Relaxed crystal structures

Tl2BiSbTe4 (R-3m), relaxed in r2SCAN+rVV10:
{"group": "R-3m", "cell": {"a": 4.48, "c": 46.921}, "sites": [["Bi", "3a", 0, 0, 0], ["Sb", "3b", 0, 0, 0.5], ["Tl", "6c", 0, 0, 0.2489], ["Te", "6c", 0, 0, 0.1304], ["Te", "6c", 0, 0, 0.3715]]}
